Relaxed structures: P212121 BaSiO3(001) on F-43m ZnSe(100)

5 cells of BaSiO3(001) on 8 of ZnSe(100), with [010] along [001]; the film is strained by +1.2% and −1.2% in the plane and +0.1% along its normal. The learned potential PET-MAD placed the film on the substrate, for up to three pairs of terminations. DFT then relaxed up to 6 Å on each side of the interface, with the rest of the substrate held and the rest of the film rigid, and the same atoms of each slab alone.

The interface (30 Ba, 90 O, 56 Se, 30 Si and 56 Zn atoms), relaxed in r2SCAN+rVV10:
262
Lattice="3.9914 3.9914 0 -15.9657 15.9657 0 0 0 50.4" pbc="T T F"
Zn 1.99 2.002 7.044
Zn -2.001 5.994 7.044
Zn -5.993 9.985 7.044
Zn -9.984 13.977 7.044
Se -0.246 1.996 7.168
Se -4.238 5.988 7.168
Se 0.238 5.988 7.163
Se -8.229 9.979 7.168
Se -3.754 9.979 7.163
Se -12.221 13.971 7.168
Se -7.745 13.97 7.163
Se -11.737 17.962 7.163
Zn -0.005 3.993 8.63
Zn 3.988 3.991 8.63
Zn -3.996 7.985 8.63
Zn -0.004 7.982 8.63
Zn -7.988 11.976 8.63
Zn -3.995 11.974 8.63
Zn -11.979 15.967 8.63
Zn -7.986 15.965 8.63
Se -2 4.002 10.059
Se 1.991 3.98 10.058
Se -5.991 7.994 10.059
Se -2.001 7.972 10.058
Se -9.983 11.985 10.059
Se -5.992 11.963 10.058
Se -13.974 15.977 10.059
Se -9.983 15.954 10.058
Zn -1.996 1.996 11.471
Zn 1.996 1.996 11.471
Zn -5.987 5.987 11.471
Zn -1.996 5.987 11.471
Zn -9.979 9.979 11.471
Zn -5.987 9.979 11.471
Zn -13.97 13.97 11.471
Zn -9.979 13.97 11.471
Se 0 1.996 12.882
Se -3.991 5.987 12.882
Se 0 5.987 12.882
Se -7.983 9.979 12.882
Se -3.991 9.979 12.882
Se -11.974 13.97 12.882
Se -7.983 13.97 12.882
Se -11.974 17.961 12.882
Zn 0 0 14.293
Zn -3.991 3.991 14.293
Zn 0 3.991 14.293
Zn -7.983 7.983 14.293
Zn -3.991 7.983 14.293
Zn -11.974 11.974 14.293
Zn -7.983 11.974 14.293
Zn -11.974 15.966 14.293
Se -1.996 3.991 15.704
Se 1.996 3.991 15.704
Se -5.987 7.983 15.704
Se -1.996 7.983 15.704
Se -9.979 11.974 15.704
Se -5.987 11.974 15.704
Se -13.97 15.966 15.704
Se -9.979 15.966 15.704
Zn -1.996 1.996 17.115
Zn 1.996 1.996 17.115
Zn -5.987 5.987 17.115
Zn -1.996 5.987 17.115
Zn -9.979 9.979 17.115
Zn -5.987 9.979 17.115
Zn -13.97 13.97 17.115
Zn -9.979 13.97 17.115
Se 0 1.996 18.526
Se -3.991 5.987 18.526
Se 0 5.987 18.526
Se -7.983 9.979 18.526
Se -3.991 9.979 18.526
Se -11.974 13.97 18.526
Se -7.983 13.97 18.526
Se -11.974 17.961 18.526
Zn -3.974 3.998 19.924
Zn 0.029 3.986 19.902
Zn -4.004 7.973 19.903
Zn -4.025 11.974 19.935
Zn -15.92 15.977 19.932
Zn -8.052 11.969 19.956
Zn -11.924 15.962 19.961
Zn -7.995 15.971 19.976
Se -1.955 3.998 21.287
Se 2.013 4.051 21.297
Se -5.988 7.937 21.302
Se -2.01 7.979 21.279
Se -6.035 11.91 21.324
Se -13.931 16.022 21.338
Se -10.018 11.998 21.448
Se -9.96 15.963 21.452
Zn -2.004 2.031 22.726
Zn 2.088 2.095 22.716
Zn -1.914 5.999 22.669
Zn -5.988 9.898 22.732
Zn -2.044 9.944 22.711
Zn -6.06 13.909 22.739
Zn -13.988 14.039 22.786
Zn -9.993 13.986 22.956
Se -3.956 5.694 23.982
Se 0.045 1.958 24.079
Se -8.031 9.533 24.057
Se 0.019 6.249 24.198
Se -11.959 18.386 24.237
Se -3.992 10.008 24.252
Se -12.072 14.113 24.306
Se -7.917 13.823 24.381
Zn -3.863 7.795 24.937
Zn -0.24 4.084 24.968
Zn -7.497 11.589 25.018
Zn -12.54 16.313 25.104
O -0.889 3.982 26.793
O -4.018 7.332 26.811
O -7.133 10.757 26.754
O -13.491 16.601 26.802
Ba -7.001 7.828 27.041
Ba -0.588 1.042 27.114
Ba -3.773 4.415 27.05
Ba -10.245 10.936 27.11
O -10.591 13.416 27.178
Ba -13.336 13.812 27.307
O 0.97 5.824 27.774
O -2.207 9.201 27.775
O -8.675 15.361 27.887
O -11.851 18.572 27.913
Si -0.365 4.965 27.963
Si -3.513 8.304 27.988
O -5.373 12.462 27.957
Si -13.142 17.633 27.999
Si -6.702 11.571 28.068
O 1.506 2.67 28.23
Si -9.989 14.486 28.167
O -1.596 6.034 28.283
O -4.773 9.326 28.322
O -11.187 15.617 28.447
O -7.982 12.54 28.45
O -0.282 4.127 29.389
O -3.398 7.451 29.41
O -6.644 10.614 29.419
O -13.154 16.855 29.466
Si 0.76 2.871 29.73
Si -2.392 6.167 29.75
O -9.814 13.834 29.703
Si -5.573 9.396 29.784
Si -8.744 12.583 29.932
Si -12.013 15.716 29.883
O -0.162 1.584 29.984
O -3.308 4.864 29.952
O -6.446 8.066 29.983
O -9.617 11.263 30.161
O -12.844 14.372 30.15
Ba 1.317 6.314 30.657
Ba -1.853 9.57 30.662
Ba -5.023 12.754 30.723
Ba -8.207 15.892 30.741
Ba -11.465 19.059 30.719
O 1.73 3.383 30.895
O -1.429 6.623 30.945
O -4.624 9.878 30.978
O -11.087 16.316 31.04
O -7.723 13.051 31.073
O -1.725 3.071 33.05
O -4.918 6.264 33.05
O -8.111 9.457 33.05
O -11.305 12.651 33.05
O -14.498 15.844 33.05
Ba 1.129 2.615 33.376
Ba -2.064 5.808 33.376
Ba -5.258 9.001 33.376
Ba -8.451 12.194 33.376
Ba -11.644 15.388 33.376
O 0.456 5.199 33.959
O -2.737 8.392 33.959
O -5.93 11.585 33.959
O -9.123 14.778 33.959
O -12.316 17.971 33.959
Si 1.755 6.101 34.225
Si -1.438 9.294 34.225
Si -4.631 12.488 34.225
Si -7.824 15.681 34.225
Si -11.018 18.874 34.225
O -1.01 1.052 34.597
O -4.204 4.245 34.597
O -7.397 7.438 34.597
O -10.59 10.631 34.597
O -13.783 13.824 34.597
O -2.359 2.898 35.688
O -5.552 6.091 35.688
O -8.745 9.284 35.688
O -11.938 12.477 35.688
O -15.131 15.67 35.688
Si -0.227 0.93 36.061
Si -3.421 4.123 36.061
Si -6.614 7.316 36.061
Si -9.807 10.509 36.061
Si -13 13.703 36.061
O 0.645 2.249 36.331
O -2.548 5.442 36.331
O -5.741 8.635 36.331
O -8.935 11.829 36.331
O -12.128 15.022 36.331
Ba 0.054 4.758 36.912
Ba -3.139 7.951 36.912
Ba -6.332 11.144 36.912
Ba -9.525 14.337 36.912
Ba -12.718 17.53 36.912
O 2.82 4.383 37.237
O -0.373 7.576 37.237
O -3.566 10.769 37.237
O -6.76 13.963 37.237
O -9.953 17.156 37.237
O -0.8 4.05 39.262
O -3.993 7.243 39.262
O -7.186 10.436 39.262
O -10.379 13.629 39.262
O -13.572 16.822 39.262
Ba -0.492 1.308 39.607
Ba -3.686 4.502 39.607
Ba -6.879 7.695 39.607
Ba -10.072 10.888 39.607
Ba -13.265 14.081 39.607
O 0.982 5.904 40.275
O -2.211 9.097 40.275
O -5.405 12.29 40.275
O -8.598 15.483 40.275
O -11.791 18.676 40.275
Si -0.337 4.997 40.466
Si -3.53 8.191 40.466
Si -6.724 11.384 40.466
Si -9.917 14.577 40.466
Si -13.11 17.77 40.466
O 1.599 2.838 40.781
O -1.594 6.031 40.781
O -4.787 9.224 40.781
O -7.98 12.417 40.781
O -11.174 15.61 40.781
O -0.227 4.202 41.919
O -3.42 7.395 41.919
O -6.613 10.588 41.919
O -9.806 13.781 41.919
O -12.999 16.974 41.919
Si 0.892 3.01 42.301
Si -2.301 6.204 42.301
Si -5.495 9.397 42.301
Si -8.688 12.59 42.301
Si -11.881 15.783 42.301
O 0.01 1.701 42.584
O -3.183 4.894 42.584
O -6.376 8.087 42.584
O -9.569 11.28 42.584
O -12.762 14.473 42.584
Ba 1.362 6.345 43.063
Ba -1.831 9.538 43.063
Ba -5.024 12.731 43.063
Ba -8.217 15.924 43.063
Ba -11.41 19.117 43.063
O 1.924 3.618 43.343
O -1.269 6.811 43.343
O -4.462 10.004 43.343
O -7.655 13.197 43.343
O -10.848 16.39 43.343

The strained slab of P212121 BaSiO3(001) alone (30 Ba, 90 O and 30 Si atoms), relaxed in r2SCAN+rVV10:
150
Lattice="3.9914 3.9914 0 -15.9657 15.9657 0 0 0 30.24" pbc="T T F"
O -0.936 3.966 6.908
O -4.128 7.16 6.908
O -7.321 10.353 6.907
O -10.515 13.545 6.908
O -13.707 16.739 6.907
Ba -0.48 1.316 7.219
Ba -3.674 4.508 7.219
Ba -6.866 7.702 7.219
Ba -10.06 10.895 7.219
Ba -13.253 14.088 7.219
O 0.974 5.876 7.695
O -2.22 9.07 7.697
O -5.412 12.263 7.698
O -8.606 15.456 7.694
O -11.799 18.649 7.697
Si -0.338 4.991 7.965
Si -3.531 8.184 7.965
Si -6.724 11.377 7.965
Si -9.918 14.57 7.964
Si -13.111 17.763 7.965
O 1.656 2.909 8.343
O -1.536 6.104 8.344
O -4.731 9.296 8.344
O -7.923 12.489 8.344
O -11.116 15.682 8.343
O -0.175 4.277 9.48
O -3.368 7.469 9.48
O -6.562 10.662 9.48
O -9.754 13.857 9.48
O -12.948 17.048 9.48
Si 0.861 3.021 9.8
Si -2.332 6.214 9.8
Si -5.525 9.407 9.8
Si -8.718 12.601 9.8
Si -11.911 15.793 9.8
O -0.044 1.701 9.991
O -3.236 4.894 9.991
O -6.43 8.087 9.993
O -9.623 11.281 9.991
O -12.816 14.473 9.991
Ba 1.355 6.362 10.66
Ba -1.839 9.556 10.66
Ba -5.031 12.749 10.659
Ba -8.225 15.942 10.66
Ba -11.418 19.135 10.659
O 1.813 3.491 10.999
O -1.38 6.685 10.999
O -4.573 9.879 10.999
O -7.767 13.071 10.999
O -10.96 16.265 10.999
O -1.739 3.077 13.027
O -4.933 6.271 13.027
O -8.126 9.464 13.027
O -11.319 12.657 13.027
O -14.512 15.85 13.027
Ba 1.114 2.621 13.353
Ba -2.079 5.814 13.353
Ba -5.272 9.007 13.353
Ba -8.465 12.201 13.353
Ba -11.658 15.394 13.353
O 0.442 5.205 13.936
O -2.751 8.398 13.936
O -5.944 11.591 13.936
O -9.138 14.784 13.936
O -12.331 17.978 13.936
Si 1.741 6.107 14.202
Si -1.452 9.3 14.202
Si -4.645 12.494 14.202
Si -7.839 15.687 14.202
Si -11.032 18.88 14.202
O -1.025 1.058 14.574
O -4.218 4.251 14.574
O -7.411 7.444 14.574
O -10.604 10.637 14.574
O -13.797 13.831 14.574
O -2.373 2.904 15.665
O -5.566 6.097 15.665
O -8.759 9.29 15.665
O -11.953 12.483 15.665
O -15.146 15.676 15.665
Si -0.242 0.936 16.038
Si -3.435 4.129 16.038
Si -6.628 7.322 16.038
Si -9.821 10.515 16.038
Si -13.014 13.709 16.038
O 0.631 2.255 16.308
O -2.562 5.448 16.308
O -5.756 8.642 16.308
O -8.949 11.835 16.308
O -12.142 15.028 16.308
Ba 0.04 4.764 16.889
Ba -3.153 7.957 16.889
Ba -6.346 11.15 16.889
Ba -9.539 14.343 16.889
Ba -12.732 17.536 16.889
O 2.806 4.389 17.214
O -0.388 7.582 17.214
O -3.581 10.775 17.214
O -6.774 13.969 17.214
O -9.967 17.162 17.214
O -0.814 4.056 19.239
O -4.007 7.249 19.239
O -7.2 10.442 19.239
O -10.393 13.635 19.239
O -13.586 16.828 19.239
Ba -0.507 1.315 19.584
Ba -3.7 4.508 19.584
Ba -6.893 7.701 19.584
Ba -10.086 10.894 19.584
Ba -13.279 14.087 19.584
O 0.968 5.91 20.252
O -2.226 9.103 20.252
O -5.419 12.296 20.252
O -8.612 15.489 20.252
O -11.805 18.682 20.252
Si -0.352 5.003 20.442
Si -3.545 8.197 20.442
Si -6.738 11.39 20.442
Si -9.931 14.583 20.442
Si -13.124 17.776 20.442
O 1.585 2.844 20.758
O -1.608 6.037 20.758
O -4.801 9.23 20.758
O -7.995 12.423 20.758
O -11.188 15.616 20.758
O -0.241 4.208 21.896
O -3.434 7.401 21.896
O -6.627 10.594 21.896
O -9.82 13.787 21.896
O -13.014 16.98 21.896
Si 0.878 3.016 22.278
Si -2.316 6.21 22.278
Si -5.509 9.403 22.278
Si -8.702 12.596 22.278
Si -11.895 15.789 22.278
O -0.004 1.707 22.561
O -3.197 4.9 22.561
O -6.39 8.093 22.561
O -9.583 11.286 22.561
O -12.777 14.479 22.561
Ba 1.348 6.351 23.04
Ba -1.845 9.544 23.04
Ba -5.038 12.737 23.04
Ba -8.231 15.93 23.04
Ba -11.424 19.123 23.04
O 1.91 3.624 23.32
O -1.283 6.817 23.32
O -4.476 10.01 23.32
O -7.669 13.203 23.32
O -10.863 16.396 23.32

The interface (30 Ba, 90 O, 56 Se, 30 Si and 56 Zn atoms), relaxed in r2SCAN+rVV10:
262
Lattice="3.9914 3.9914 0 -15.9657 15.9657 0 0 0 53.76" pbc="T T F"
Se -0.01 1.993 7.348
Se -4.001 5.985 7.348
Se -7.993 9.976 7.348
Se -11.984 13.967 7.348
Zn -0.003 0.492 9.073
Zn 0 3.499 9.07
Zn -3.995 4.484 9.073
Zn -3.992 7.49 9.07
Zn -7.986 8.475 9.073
Zn -7.983 11.482 9.07
Zn -11.977 12.467 9.073
Zn -11.975 15.473 9.07
Se -1.997 3.993 10.391
Se 1.991 3.994 10.394
Se -5.989 7.984 10.391
Se -2.001 7.985 10.394
Se -9.98 11.976 10.391
Se -5.992 11.976 10.394
Se -13.972 15.967 10.391
Se -9.984 15.968 10.394
Zn -1.974 5.989 11.821
Zn 1.976 5.99 11.822
Zn -5.965 9.981 11.821
Zn -2.016 9.982 11.822
Zn -9.957 13.972 11.821
Zn -6.007 13.973 11.822
Zn -13.948 17.964 11.821
Zn -9.999 17.965 11.822
Se 0 1.996 13.227
Se -3.991 5.987 13.227
Se 0 5.987 13.227
Se -7.983 9.979 13.227
Se -3.991 9.979 13.227
Se -11.974 13.97 13.227
Se -7.983 13.97 13.227
Se -11.974 17.961 13.227
Zn 0 0 14.638
Zn -3.991 3.991 14.638
Zn 0 3.991 14.638
Zn -7.983 7.983 14.638
Zn -3.991 7.983 14.638
Zn -11.974 11.974 14.638
Zn -7.983 11.974 14.638
Zn -11.974 15.966 14.638
Se -1.996 3.991 16.05
Se 1.996 3.991 16.05
Se -5.987 7.983 16.05
Se -1.996 7.983 16.05
Se -9.979 11.974 16.05
Se -5.987 11.974 16.05
Se -13.97 15.966 16.05
Se -9.979 15.966 16.05
Zn -1.996 1.996 17.461
Zn 1.996 1.996 17.461
Zn -5.987 5.987 17.461
Zn -1.996 5.987 17.461
Zn -9.979 9.979 17.461
Zn -5.987 9.979 17.461
Zn -13.97 13.97 17.461
Zn -9.979 13.97 17.461
Se 0 1.996 18.872
Se -3.991 5.987 18.872
Se 0 5.987 18.872
Se -7.983 9.979 18.872
Se -3.991 9.979 18.872
Se -11.974 13.97 18.872
Se -7.983 13.97 18.872
Se -11.974 17.961 18.872
Zn 0 0 20.283
Zn -3.991 3.991 20.283
Zn 0 3.991 20.283
Zn -7.983 7.983 20.283
Zn -3.991 7.983 20.283
Zn -11.974 11.974 20.283
Zn -7.983 11.974 20.283
Zn -11.974 15.966 20.283
Se -1.993 3.99 21.698
Se 1.997 3.997 21.678
Se -5.988 7.954 21.703
Se -1.996 7.991 21.678
Se -9.986 11.95 21.719
Se -5.991 11.971 21.682
Se -13.966 15.962 21.71
Se -9.98 15.957 21.688
Zn 1.977 2.029 23.098
Zn -2.001 6.016 23.086
Zn 2.008 5.965 23.105
Zn -1.995 9.934 23.141
Zn -5.98 9.979 23.076
Zn -6.008 13.916 23.141
Zn -9.994 13.976 23.103
Zn -9.972 17.928 23.109
Se 0 2.031 24.537
Se -3.968 6.003 24.532
Se -0.001 6.025 24.508
Se -7.961 9.969 24.517
Se -4.02 9.992 24.537
Se -11.979 17.985 24.513
Se -11.979 13.992 24.568
Se -8.027 13.969 24.553
Zn -0.528 4.077 25.846
Zn -15.492 15.983 25.842
Zn -3.449 4.021 25.855
Zn -7.479 8.027 25.885
Zn -4.514 8.027 25.865
Zn -11.523 12.014 25.892
Zn -8.505 11.969 25.851
Zn -12.54 16.029 25.853
Se -10.006 11.527 27.535
Se -1.977 3.853 27.614
Se -5.988 7.558 27.566
Se -14.026 16.032 27.604
O -2.68 9.162 29.942
O -5.853 12.384 29.924
O -9.043 15.616 29.916
O 0.498 5.979 29.964
O -12.27 18.797 29.954
Ba 1.032 3.213 30.288
Ba -2.166 6.409 30.281
Ba -5.346 9.637 30.293
Ba -8.511 12.85 30.312
Ba -11.717 16.013 30.313
O -1.583 3.872 30.819
O -4.772 7.073 30.767
O -7.958 10.298 30.778
O -11.144 13.503 30.827
O -14.351 16.671 30.847
Si -5.663 5.761 31.023
Si -8.845 8.98 31.014
Si -12.039 12.184 31.026
Si -2.484 2.559 31.052
Si -15.253 15.356 31.054
O 2.606 5.338 31.416
O -7.745 7.773 31.406
O -0.572 8.545 31.408
O -10.949 10.968 31.409
O -10.168 18.129 31.414
O -2.405 9.916 32.527
O -5.596 13.117 32.518
O -8.801 16.293 32.526
O 0.774 6.703 32.555
O -12 19.473 32.559
Si 2.72 4.556 32.88
Si -0.469 7.758 32.871
Si -3.644 10.969 32.864
Si -6.833 14.166 32.869
Si -10.04 17.34 32.874
O 1.398 3.659 33.08
O -1.792 6.864 33.072
O -4.966 10.074 33.078
O -8.152 13.271 33.094
O -11.361 16.445 33.087
Ba -1.121 4.27 33.738
Ba -4.306 7.471 33.729
Ba -7.49 10.666 33.73
Ba -10.687 13.85 33.738
Ba -13.89 17.038 33.743
O -0.789 1.527 34.064
O -3.979 4.726 34.059
O -7.149 7.928 34.058
O -10.331 11.125 34.06
O -13.54 14.303 34.062
O -0.401 5.185 36.093
O -3.594 8.379 36.093
O -6.787 11.572 36.093
O -9.98 14.765 36.093
O -13.173 17.958 36.093
Ba 2.336 4.846 36.419
Ba -0.857 8.039 36.419
Ba -4.05 11.232 36.419
Ba -7.244 14.425 36.419
Ba -10.437 17.619 36.419
O -2.265 3.375 37.002
O -5.458 6.568 37.002
O -8.651 9.761 37.002
O -11.844 12.954 37.002
O -15.037 16.148 37.002
Si -1.363 4.674 37.267
Si -4.556 7.867 37.267
Si -7.749 11.06 37.267
Si -10.942 14.254 37.267
Si -14.135 17.447 37.267
O 0.773 2.707 37.639
O -2.42 5.9 37.639
O -5.614 9.093 37.639
O -8.807 12.286 37.639
O -12 15.479 37.639
O -0.574 4.552 38.73
O -3.768 7.745 38.73
O -6.961 10.938 38.73
O -10.154 14.131 38.73
O -13.347 17.324 38.73
Si 0.651 3.49 39.103
Si -2.542 6.683 39.103
Si -5.735 9.876 39.103
Si -8.928 13.069 39.103
Si -12.122 16.262 39.103
O 1.97 4.362 39.373
O -1.223 7.555 39.373
O -4.416 10.748 39.373
O -7.609 13.942 39.373
O -10.803 17.135 39.373
Ba -2.706 2.973 39.955
Ba -5.899 6.167 39.955
Ba -9.092 9.36 39.955
Ba -12.285 12.553 39.955
Ba -15.478 15.746 39.955
O 0.112 2.546 40.279
O -3.081 5.739 40.279
O -6.274 8.932 40.279
O -9.467 12.125 40.279
O -12.66 15.318 40.279
O 0.577 6.111 42.305
O -2.616 9.304 42.305
O -5.809 12.497 42.305
O -9.002 15.69 42.305
O -12.195 18.884 42.305
Ba 1.029 3.225 42.65
Ba -2.164 6.418 42.65
Ba -5.357 9.611 42.65
Ba -8.55 12.804 42.65
Ba -11.743 15.998 42.65
O -1.56 3.901 43.317
O -4.753 7.094 43.317
O -7.946 10.287 43.317
O -11.139 13.48 43.317
O -14.333 16.673 43.317
Si -2.466 2.582 43.508
Si -5.659 5.775 43.508
Si -8.853 8.968 43.508
Si -12.046 12.161 43.508
Si -15.239 15.354 43.508
O 2.559 5.316 43.823
O -0.635 8.509 43.823
O -3.828 11.703 43.823
O -7.021 14.896 43.823
O -10.214 18.089 43.823
O 0.729 6.684 44.962
O -2.464 9.877 44.962
O -5.657 13.07 44.962
O -8.85 16.263 44.962
O -12.043 19.456 44.962
Si 2.731 4.609 45.344
Si -0.462 7.802 45.344
Si -3.655 10.995 45.344
Si -6.848 14.188 45.344
Si -10.041 17.382 45.344
O 1.421 3.728 45.627
O -1.772 6.921 45.627
O -4.965 10.114 45.627
O -8.158 13.307 45.627
O -11.351 16.5 45.627
Ba -1.119 4.282 46.105
Ba -4.312 7.475 46.105
Ba -7.505 10.668 46.105
Ba -10.699 13.861 46.105
Ba -13.892 17.054 46.105
O -0.653 1.65 46.386
O -3.846 4.843 46.386
O -7.039 8.036 46.386
O -10.232 11.23 46.386
O -13.425 14.423 46.386
